Relaxed structures from a DFT study of these cases:
- methoxo(methyl)bis(methylcyclopentadienyl)hafnium adsorbed on a full inhibitor layer of butanethiol (bound by BuSH → C4H9S* + ½ H2; 5.7 per nm²) on bare Ru(0001)
- the reaction Hf(MeCp)2Me(OMe) → Hf(MeCp)2(OMe)* + Me* (Hf(MeCp)2Me(OMe) = methoxo(methyl)bis(methylcyclopentadienyl)hafnium) at a full inhibitor layer of butanethiol (bound by BuSH → C4H9S* + ½ H2; 5.7 per nm²) on bare Ru(0001)
- the reaction Hf(MeCp)2Me(OMe) → C14H19HfO* + H* (by C-H scission; Hf(MeCp)2Me(OMe) = methoxo(methyl)bis(methylcyclopentadienyl)hafnium) at a full inhibitor layer of butanethiol (bound by BuSH → C4H9S* + ½ H2; 5.7 per nm²) on bare Ru(0001)
- the reaction [C4H9S]* + Hf(MeCp)2Me(OMe) → Me* + [C4H9S]Hf(MeCp)2(OMe) (Hf(MeCp)2Me(OMe) = methoxo(methyl)bis(methylcyclopentadienyl)hafnium) at a full inhibitor layer of butanethiol (bound by BuSH → C4H9S* + ½ H2; 5.7 per nm²) on bare Ru(0001)
- methoxo(methyl)bis(methylcyclopentadienyl)hafnium adsorbed on a full inhibitor layer of butanethiol (bound by BuSH → C4H9S* + ½ H2; 5.7 per nm²), less one molecule per cell, on bare Ru(0001)
- the reaction Hf(MeCp)2Me(OMe) → C14H19HfO* + H* (by C-H scission; Hf(MeCp)2Me(OMe) = methoxo(methyl)bis(methylcyclopentadienyl)hafnium) at a full inhibitor layer of butanethiol (bound by BuSH → C4H9S* + ½ H2; 5.7 per nm²), less one molecule per cell, on bare Ru(0001)
- the reaction Hf(MeCp)2Me(OMe) → Hf(MeCp)2(OMe)* + Me* (Hf(MeCp)2Me(OMe) = methoxo(methyl)bis(methylcyclopentadienyl)hafnium) at a full inhibitor layer of butanethiol (bound by BuSH → C4H9S* + ½ H2; 5.7 per nm²), less one molecule per cell, on bare Ru(0001)
- the reaction [C4H9S]* + Hf(MeCp)2Me(OMe) → Me* + [C4H9S]Hf(MeCp)2(OMe) (Hf(MeCp)2Me(OMe) = methoxo(methyl)bis(methylcyclopentadienyl)hafnium) at a full inhibitor layer of butanethiol (bound by BuSH → C4H9S* + ½ H2; 5.7 per nm²), less one molecule per cell, on bare Ru(0001)

They can include metastable forms and reference structures, such as a clean host or a free molecule. Learned potentials proposed many of the starting structures, and made any amorphous part.

A slab (C46H92HfORu100S8), relaxed in r2SCAN+rVV10 with the first 50 atoms held:
248
Lattice="13.485 0 0 -6.7425 11.6784 0 0 0 32.5" pbc="T T F"
Ru 0 1.557 6
Ru 2.697 1.557 6
Ru 5.394 1.557 6
Ru 8.091 1.557 6
Ru 10.788 1.557 6
Ru -1.349 3.893 6
Ru 1.348 3.893 6
Ru 4.045 3.893 6
Ru 6.742 3.893 6
Ru 9.439 3.893 6
Ru -2.697 6.229 6
Ru 0 6.229 6
Ru 2.697 6.229 6
Ru 5.394 6.229 6
Ru 8.091 6.229 6
Ru -4.046 8.564 6
Ru -1.349 8.564 6
Ru 1.348 8.564 6
Ru 4.045 8.564 6
Ru 6.742 8.564 6
Ru -5.394 10.9 6
Ru -2.697 10.9 6
Ru 0 10.9 6
Ru 2.697 10.9 6
Ru 5.394 10.9 6
Ru 1.348 0.779 8.126
Ru 4.045 0.779 8.126
Ru 6.742 0.779 8.126
Ru 9.439 0.779 8.126
Ru 12.136 0.779 8.126
Ru 0 3.114 8.126
Ru 2.697 3.114 8.126
Ru 5.394 3.114 8.126
Ru 8.091 3.114 8.126
Ru 10.788 3.114 8.126
Ru -1.349 5.45 8.126
Ru 1.348 5.45 8.126
Ru 4.045 5.45 8.126
Ru 6.742 5.45 8.126
Ru 9.439 5.45 8.126
Ru -2.697 7.786 8.126
Ru 0 7.786 8.126
Ru 2.697 7.786 8.126
Ru 5.394 7.786 8.126
Ru 8.091 7.786 8.126
Ru -4.046 10.121 8.126
Ru -1.349 10.121 8.126
Ru 1.348 10.121 8.126
Ru 4.045 10.121 8.126
Ru 6.742 10.121 8.126
Ru 5.388 1.559 10.237
Ru 8.094 1.554 10.247
Ru 10.789 1.56 10.233
Ru -1.359 3.891 10.243
Ru 6.738 3.9 10.249
Ru -2.706 6.241 10.229
Ru -0.006 6.225 10.231
Ru 5.399 6.234 10.249
Ru -4.046 8.571 10.234
Ru 4.055 8.563 10.233
Ru -2.7 10.905 10.235
Ru 0.005 10.906 10.248
Ru 2.704 10.905 10.235
Ru 0.008 1.545 10.259
Ru 2.684 1.562 10.259
Ru 1.361 3.882 10.253
Ru 4.042 3.888 10.258
Ru 9.446 3.896 10.254
Ru 2.697 6.23 10.263
Ru 8.093 6.23 10.252
Ru -1.354 8.557 10.256
Ru 1.356 8.556 10.254
Ru 6.743 8.564 10.259
Ru -5.388 10.907 10.25
Ru 5.395 10.901 10.263
Ru 1.352 0.774 12.303
Ru 4.031 0.766 12.318
Ru 6.785 0.779 12.317
Ru 9.456 0.766 12.308
Ru 0.011 3.116 12.317
Ru 5.41 3.104 12.319
Ru 10.789 3.1 12.324
Ru 8.087 3.16 12.313
Ru -1.352 5.448 12.29
Ru 4.042 5.416 12.326
Ru 9.426 5.425 12.321
Ru 1.323 5.47 12.305
Ru 6.742 5.467 12.28
Ru -2.693 7.763 12.324
Ru 0.004 7.797 12.324
Ru 2.702 7.768 12.327
Ru 5.432 7.763 12.34
Ru 8.07 7.789 12.331
Ru -4.039 10.135 12.307
Ru -1.34 10.117 12.305
Ru 1.346 10.136 12.318
Ru 4.048 10.121 12.316
Ru 6.762 10.16 12.287
Ru 12.184 0.747 12.352
Ru 2.697 3.138 12.369
S 5.38 1.505 14.034
S 4.071 8.563 14.008
S 0.016 9.328 14.049
S 10.742 1.544 14.08
S -0.175 4.625 14.063
S -4.08 8.608 14.057
S 3.55 4.296 14.325
S 8.638 4.382 14.278
H 7.073 6.22 14.77
H -4.292 11.4 14.868
H -5.865 10.684 15.043
H 2.294 6.199 15.188
H 6.471 4.646 15.333
C 7.355 5.285 15.273
H 8.763 1.487 15.404
H -1.977 4.026 15.449
H 5.143 10.685 15.474
C 2.561 5.216 15.589
H -1.854 6.482 15.643
C -4.903 10.8 15.557
C 9.794 1.223 15.652
C 4.703 1.387 15.748
H 3.702 1.815 15.66
C -1.03 4.511 15.684
C -4.254 9.444 15.718
H 9.858 0.14 15.778
H 1.644 4.65 15.752
C 4.123 8.841 15.829
H 4.611 0.316 15.948
H 1.504 1.84 15.908
C 0.098 9.143 15.88
H -0.037 1.035 16.087
H 0.84 8.363 16.068
H 3.117 9.187 16.087
H 6.171 9.412 16.101
H -3.234 9.519 16.109
H -0.151 11.253 16.075
H -0.884 8.764 16.174
C 5.179 9.865 16.203
H -0.429 3.849 16.317
C -1.233 5.873 16.313
H 4.291 7.864 16.286
H -0.267 6.382 16.401
H -4.832 8.765 16.354
H 1.475 10.709 16.371
H 5.59 3.168 16.522
H 8.859 6.186 16.505
C 0.922 1.206 16.587
C 7.961 5.568 16.638
C 0.426 10.461 16.557
H 10.262 3.052 16.65
H 4.329 5.761 16.682
H 6.546 1.722 16.814
C 5.521 2.11 16.795
C 10.301 1.98 16.861
C 3.351 5.308 16.879
C -5.107 11.564 16.855
H 11.35 1.731 17.057
H 8.302 4.621 17.081
H 3.554 4.296 17.249
H 6.649 7.194 17.158
H 2.609 0.068 17.326
H 0.739 1.771 17.504
H -2.828 5.22 17.597
C 6.997 6.25 17.598
H 2.548 7.149 17.645
C 4.983 10.415 17.615
H -5.677 10.957 17.569
H 6.108 5.623 17.71
C -1.877 5.753 17.691
H -2.764 7.733 17.735
H 3.95 10.767 17.71
H 5.613 11.3 17.735
H 8.427 2.03 17.902
H 1.581 5.734 18.022
C 2.613 6.1 17.953
C 9.454 1.705 18.101
H 3.843 2.33 18.119
C 0.149 10.454 18.06
C 4.882 1.982 18.177
H -0.905 10.204 18.231
H 9.4 0.628 18.292
H -1.236 5.137 18.331
C -2.112 7.105 18.349
H 0.287 11.471 18.443
H 4.832 0.924 18.46
H -1.171 7.642 18.488
H 0.892 8.461 18.531
H 4.683 8.514 18.63
H 6.341 9.118 18.692
C 5.29 9.418 18.723
H 2.097 9.732 18.692
C 1.039 9.497 18.843
H 8.465 7.19 18.891
H 1.475 3.19 19.042
H 5.709 3.824 18.964
C 7.618 6.503 18.964
C 5.624 2.771 19.248
H 10.017 3.502 19.173
C 9.987 2.421 19.335
H -0.258 3.279 19.346
C 3.28 5.991 19.318
H 4.323 6.318 19.276
H -2.582 7 19.33
H 2.474 0.81 19.398
H 6.637 2.386 19.393
H 7.987 5.569 19.399
H -0.206 0.71 19.508
H 11.007 2.097 19.567
H 3.269 4.956 19.67
H 6.899 6.935 19.664
H 5.103 9.847 19.71
C 0.724 3.505 19.776
H 0.799 4.592 19.865
H 0.835 9.55 19.915
H 2.77 6.603 20.067
H 9.365 2.231 20.214
H 5.099 2.731 20.204
C 0.467 0.525 20.331
C 1.885 0.572 20.271
H -1.842 4.643 20.639
H -0.648 5.907 20.934
H 4.449 0.853 21.316
C -1.323 5.201 21.419
C 2.402 0.275 21.547
C 0.101 0.217 21.653
Hf 1.169 2.508 21.739
H -2.532 10.832 21.732
H 4.378 4.641 21.772
C 3.844 0.169 21.912
O 3.004 3.125 21.885
H 12.579 0.119 22.029
H -2.071 5.783 21.966
C 1.295 0.099 22.416
C -0.6 4.298 22.358
H 11.541 2.53 22.47
C 3.943 3.947 22.5
C -1.054 3.036 22.817
H 4.76 3.35 22.925
H 1.199 5.474 22.914
H 4.009 0.4 22.965
C 0.588 4.595 23.065
H 3.498 4.542 23.309
H -5.383 11.533 23.467
C -0.175 2.583 23.833
C 0.845 3.546 23.981
H -0.264 1.662 24.387
H 1.689 3.479 24.653

A slab (C32H72Ru100S8), relaxed in r2SCAN+rVV10 with the first 50 atoms held:
212
Lattice="13.485 0 0 -6.7425 11.6784 0 0 0 27.5" pbc="T T F"
Ru 0 1.557 6
Ru 2.697 1.557 6
Ru 5.394 1.557 6
Ru 8.091 1.557 6
Ru 10.788 1.557 6
Ru -1.349 3.893 6
Ru 1.348 3.893 6
Ru 4.045 3.893 6
Ru 6.742 3.893 6
Ru 9.439 3.893 6
Ru -2.697 6.229 6
Ru 0 6.229 6
Ru 2.697 6.229 6
Ru 5.394 6.229 6
Ru 8.091 6.229 6
Ru -4.046 8.564 6
Ru -1.349 8.564 6
Ru 1.348 8.564 6
Ru 4.045 8.564 6
Ru 6.742 8.564 6
Ru -5.394 10.9 6
Ru -2.697 10.9 6
Ru 0 10.9 6
Ru 2.697 10.9 6
Ru 5.394 10.9 6
Ru 1.348 0.779 8.126
Ru 4.045 0.779 8.126
Ru 6.742 0.779 8.126
Ru 9.439 0.779 8.126
Ru 12.136 0.779 8.126
Ru 0 3.114 8.126
Ru 2.697 3.114 8.126
Ru 5.394 3.114 8.126
Ru 8.091 3.114 8.126
Ru 10.788 3.114 8.126
Ru -1.349 5.45 8.126
Ru 1.348 5.45 8.126
Ru 4.045 5.45 8.126
Ru 6.742 5.45 8.126
Ru 9.439 5.45 8.126
Ru -2.697 7.786 8.126
Ru 0 7.786 8.126
Ru 2.697 7.786 8.126
Ru 5.394 7.786 8.126
Ru 8.091 7.786 8.126
Ru -4.046 10.121 8.126
Ru -1.349 10.121 8.126
Ru 1.348 10.121 8.126
Ru 4.045 10.121 8.126
Ru 6.742 10.121 8.126
Ru 5.388 1.558 10.238
Ru 8.093 1.553 10.245
Ru 10.789 1.559 10.233
Ru -1.359 3.891 10.242
Ru 6.739 3.9 10.248
Ru -2.706 6.242 10.23
Ru -0.006 6.225 10.232
Ru -4.046 8.571 10.235
Ru 4.053 8.563 10.233
Ru -2.7 10.906 10.236
Ru 0.005 10.906 10.248
Ru 2.704 10.904 10.235
Ru 0.007 1.545 10.258
Ru 2.684 1.56 10.258
Ru 1.359 3.883 10.253
Ru 4.042 3.889 10.258
Ru 9.445 3.896 10.255
Ru 2.697 6.229 10.264
Ru 5.4 6.234 10.25
Ru 8.093 6.231 10.253
Ru -1.355 8.557 10.256
Ru 1.355 8.556 10.252
Ru 6.744 8.565 10.26
Ru -5.389 10.908 10.251
Ru 5.395 10.901 10.264
Ru 1.351 0.776 12.304
Ru 4.03 0.768 12.319
Ru 6.784 0.778 12.315
Ru 9.456 0.766 12.307
Ru 0.01 3.116 12.317
Ru 5.41 3.102 12.318
Ru 10.788 3.099 12.324
Ru 8.087 3.158 12.311
Ru -1.354 5.447 12.29
Ru 4.042 5.418 12.325
Ru 9.427 5.425 12.321
Ru 1.324 5.47 12.306
Ru 6.743 5.466 12.281
Ru -2.697 7.766 12.327
Ru 0.003 7.799 12.322
Ru 2.7 7.768 12.327
Ru 5.431 7.765 12.339
Ru 8.069 7.79 12.333
Ru -4.041 10.141 12.31
Ru -1.34 10.116 12.306
Ru 1.345 10.133 12.316
Ru 4.048 10.12 12.317
Ru 6.761 10.16 12.288
Ru 12.184 0.746 12.352
Ru 2.698 3.137 12.366
S 5.383 1.502 14.034
S 4.068 8.56 14.009
S 0.014 9.325 14.049
S 10.744 1.538 14.076
S -0.175 4.625 14.061
S -4.083 8.624 14.057
S 3.561 4.286 14.319
S 8.646 4.373 14.276
H 7.065 6.195 14.777
H -4.26 11.396 14.981
H -5.842 10.695 15.133
H 2.305 6.175 15.212
H 6.485 4.615 15.343
C 7.361 5.264 15.277
H 8.759 1.474 15.388
H -1.971 4.003 15.444
H 5.135 10.669 15.506
C 9.788 1.206 15.639
C 2.566 5.184 15.594
C -4.876 10.776 15.646
H 3.717 1.822 15.67
C -1.018 4.474 15.685
H 1.647 4.617 15.736
H -1.83 6.448 15.705
C -4.247 9.403 15.747
H 9.848 0.122 15.757
C 4.713 1.382 15.75
C 4.106 8.824 15.832
H 4.608 0.31 15.942
C 0.09 9.12 15.877
H 1.578 1.807 16.149
H 0.83 8.337 16.058
H 3.1 9.174 16.085
H -3.226 9.446 16.141
H 6.155 9.384 16.122
H -0.169 11.224 16.098
H -0.893 8.739 16.167
C 5.164 9.84 16.224
H 0.021 1.022 16.289
H -0.419 3.787 16.292
H 4.265 7.842 16.282
C -1.207 5.819 16.353
H -0.238 6.322 16.447
H -4.835 8.709 16.357
H 1.464 10.687 16.372
H 8.859 6.184 16.503
H 10.265 3.025 16.649
H 5.614 3.145 16.552
C 7.973 5.55 16.639
C 0.418 10.431 16.566
H 4.316 5.728 16.714
C 0.985 1.149 16.792
H 6.57 1.691 16.793
C 5.547 2.081 16.801
C 10.291 1.952 16.855
C 3.348 5.247 16.89
C -5.068 11.479 16.984
H 11.336 1.69 17.06
H 8.332 4.607 17.074
H 3.572 4.229 17.228
H 6.627 7.143 17.172
H -4.097 11.62 17.474
H -2.801 5.149 17.63
C 7.003 6.21 17.609
C 4.959 10.37 17.643
H 0.815 1.659 17.744
H 6.132 5.56 17.732
C -1.845 5.674 17.732
H 2.475 7.04 17.682
H 3.935 10.746 17.727
H -5.66 10.846 17.656
H -2.729 7.65 17.817
H 5.61 11.235 17.799
H 8.408 2.013 17.873
C 2.592 5.993 17.984
C 9.429 1.678 18.084
H 1.576 5.586 18.066
C 0.158 10.407 18.072
C 4.933 1.916 18.191
H 3.894 2.265 18.165
H 9.363 0.599 18.264
H -0.892 10.145 18.251
H 4.885 0.851 18.441
H -1.212 5.037 18.361
C -2.07 7.015 18.415
H -1.126 7.55 18.547
H 0.92 8.415 18.514
H 0.293 11.42 18.463
H 4.583 8.457 18.611
H 6.256 9.002 18.705
C 5.217 9.339 18.732
H 2.118 9.695 18.675
C 1.064 9.449 18.835
H 8.464 7.186 18.883
H 5.758 3.734 19.038
C 7.635 6.479 18.967
H 9.981 3.459 19.19
C 9.953 2.376 19.331
C 5.703 2.667 19.269
C 3.286 5.914 19.338
H 4.318 6.266 19.271
H 6.727 2.296 19.351
H 8.032 5.555 19.398
H -2.526 6.894 19.4
H 10.97 2.049 19.562
H 3.316 4.883 19.698
H 6.914 6.892 19.676
H 5.024 9.75 19.725
H 0.872 9.489 19.909
H 2.775 6.519 20.09
H 9.328 2.168 20.203
H 5.231 2.562 20.247

A slab (C32H72Ru100S8), relaxed in r2SCAN+rVV10 with the first 50 atoms held:
212
Lattice="13.485 0 0 -6.7425 11.6784 0 0 0 27.5" pbc="T T F"
Ru 0 1.557 6
Ru 2.697 1.557 6
Ru 5.394 1.557 6
Ru 8.091 1.557 6
Ru 10.788 1.557 6
Ru -1.349 3.893 6
Ru 1.348 3.893 6
Ru 4.045 3.893 6
Ru 6.742 3.893 6
Ru 9.439 3.893 6
Ru -2.697 6.229 6
Ru 0 6.229 6
Ru 2.697 6.229 6
Ru 5.394 6.229 6
Ru 8.091 6.229 6
Ru -4.046 8.564 6
Ru -1.349 8.564 6
Ru 1.348 8.564 6
Ru 4.045 8.564 6
Ru 6.742 8.564 6
Ru -5.394 10.9 6
Ru -2.697 10.9 6
Ru 0 10.9 6
Ru 2.697 10.9 6
Ru 5.394 10.9 6
Ru 1.348 0.779 8.126
Ru 4.045 0.779 8.126
Ru 6.742 0.779 8.126
Ru 9.439 0.779 8.126
Ru 12.136 0.779 8.126
Ru 0 3.114 8.126
Ru 2.697 3.114 8.126
Ru 5.394 3.114 8.126
Ru 8.091 3.114 8.126
Ru 10.788 3.114 8.126
Ru -1.349 5.45 8.126
Ru 1.348 5.45 8.126
Ru 4.045 5.45 8.126
Ru 6.742 5.45 8.126
Ru 9.439 5.45 8.126
Ru -2.697 7.786 8.126
Ru 0 7.786 8.126
Ru 2.697 7.786 8.126
Ru 5.394 7.786 8.126
Ru 8.091 7.786 8.126
Ru -4.046 10.121 8.126
Ru -1.349 10.121 8.126
Ru 1.348 10.121 8.126
Ru 4.045 10.121 8.126
Ru 6.742 10.121 8.126
Ru 2.679 1.554 10.25
Ru 8.096 1.551 10.224
Ru 10.791 1.554 10.232
Ru -2.696 6.238 10.237
Ru -0.004 6.223 10.234
Ru 5.399 6.238 10.237
Ru 8.088 6.238 10.246
Ru -4.045 8.57 10.235
Ru 4.054 8.567 10.234
Ru 6.745 8.563 10.243
Ru 0.01 10.907 10.248
Ru 2.701 10.908 10.239
Ru 0.012 1.548 10.258
Ru 5.39 1.558 10.254
Ru -1.353 3.885 10.257
Ru 1.357 3.887 10.258
Ru 4.043 3.886 10.253
Ru 6.731 3.892 10.258
Ru 9.45 3.889 10.251
Ru 2.692 6.232 10.266
Ru -1.349 8.554 10.251
Ru 1.357 8.559 10.258
Ru -5.387 10.911 10.262
Ru -2.7 10.903 10.261
Ru 5.397 10.905 10.261
Ru 1.348 0.777 12.312
Ru 4.042 0.766 12.324
Ru 6.781 0.769 12.312
Ru 9.437 0.771 12.304
Ru 0.001 3.123 12.331
Ru 2.69 3.118 12.344
Ru 5.399 3.104 12.336
Ru 10.785 3.108 12.326
Ru 8.089 3.159 12.284
Ru -1.327 5.442 12.3
Ru 4.041 5.441 12.298
Ru 9.464 5.416 12.31
Ru 1.327 5.485 12.315
Ru 6.748 5.457 12.318
Ru -2.68 7.761 12.319
Ru 0.005 7.819 12.314
Ru 2.705 7.768 12.331
Ru 5.429 7.779 12.321
Ru 8.084 7.807 12.316
Ru -1.344 10.114 12.291
Ru 1.342 10.112 12.325
Ru 4.053 10.12 12.313
Ru -4.053 10.164 12.348
Ru 6.756 10.156 12.287
Ru 12.182 0.744 12.356
S -4.045 8.553 14.017
S 4.139 8.584 14.04
S 5.431 1.242 14.12
S 10.766 1.436 14.063
S -0.142 4.624 14.142
S 8.103 4.688 14.091
S 3.725 4.154 14.183
S 0.125 9.273 14.152
H 1.653 7.823 15.274
H -2.095 4.015 15.384
H 3.536 11.237 15.425
H -1.775 5.753 15.494
H -1.536 10.979 15.503
C 10.229 0.627 15.643
H 8.929 3.041 15.593
H 7.156 3.157 15.636
C -1.32 4.762 15.58
H 6.298 7.458 15.584
C 0.706 8.266 15.595
C 5.033 0.362 15.698
C 8.085 3.731 15.666
H 1.895 4.407 15.708
C 2.93 4.748 15.741
H 2.936 5.842 15.724
H -0.024 7.46 15.708
H 3.96 0.526 15.839
H 9.177 0.896 15.77
C -4.406 8.307 15.805
C 4.689 8.832 15.795
H 5.283 9.75 15.761
H 8.695 7.285 15.865
H 8.266 9.002 16.026
C 5.512 7.672 16.318
H 4.895 6.768 16.373
H -2.381 7.887 16.384
H 3.783 9.015 16.379
H 12.128 0.801 16.63
H 6.904 0.642 16.715
C -3.217 8.511 16.724
H -2.875 9.55 16.665
H 1.525 9.927 16.687
C 11.075 1.035 16.829
H 3.717 3.083 16.831
C 5.844 0.876 16.871
H 5.767 1.967 16.92
C 3.684 4.174 16.927
H 4.729 4.514 16.899
C -0.63 4.559 16.912
C 8.186 4.617 16.889
H 9.137 5.164 16.864
H 7.387 5.367 16.863
C 0.844 9.083 16.861
H 11.019 2.122 16.959
H -0.186 3.556 16.951
H 0.199 5.27 17.007
H -0.126 9.518 17.124
H 6.625 8.951 17.644
C 6.12 7.979 17.688
H 2.331 7.811 17.751
H 6.904 7.245 17.899
H 11.087 4.016 18.021
H -2.068 5.733 17.99
C 1.353 8.229 18.017
H 3.996 10.94 17.992
C 10.613 0.344 18.108
C -1.588 4.752 18.083
H 0.688 7.366 18.145
H -1.362 10.864 18.104
C 5.368 0.275 18.19
H 9.537 0.514 18.238
H 8.831 2.999 18.16
H 7.11 3.309 18.202
C 8.085 3.805 18.177
H -3.953 7.119 18.181
C -3.584 8.15 18.164
H 2.048 4.131 18.323
C 3.06 4.545 18.268
H 2.943 5.633 18.327
H 4.319 0.551 18.352
H -4.424 8.773 18.49
H 4.336 8.728 18.692
H -1.539 7.766 18.794
C 5.118 7.98 18.836
H 4.629 7.006 18.927
C -2.428 8.297 19.145
H 7.26 0.436 19.234
H 12.439 0.685 19.228
H 2.117 9.862 19.223
C 11.361 0.825 19.343
C 1.454 8.999 19.326
H -2.154 9.345 19.279
C 6.21 0.697 19.387
H 3.984 2.958 19.417
C 3.889 4.046 19.443
H 4.9 4.464 19.413
C -0.893 4.645 19.433
C 8.264 4.648 19.432
H 11.183 1.89 19.513
H 9.259 5.099 19.464
H -0.11 5.402 19.531
H 7.533 5.462 19.465
H 6.157 1.775 19.55
H -0.421 3.667 19.553
H 0.475 9.373 19.634
H 5.607 8.197 19.788
H -2.688 7.896 20.127
H 1.844 8.373 20.132
H 11.046 0.287 20.24
H 5.875 0.206 20.304
H 8.137 4.051 20.337
H -1.594 4.781 20.26
H 3.443 4.32 20.401
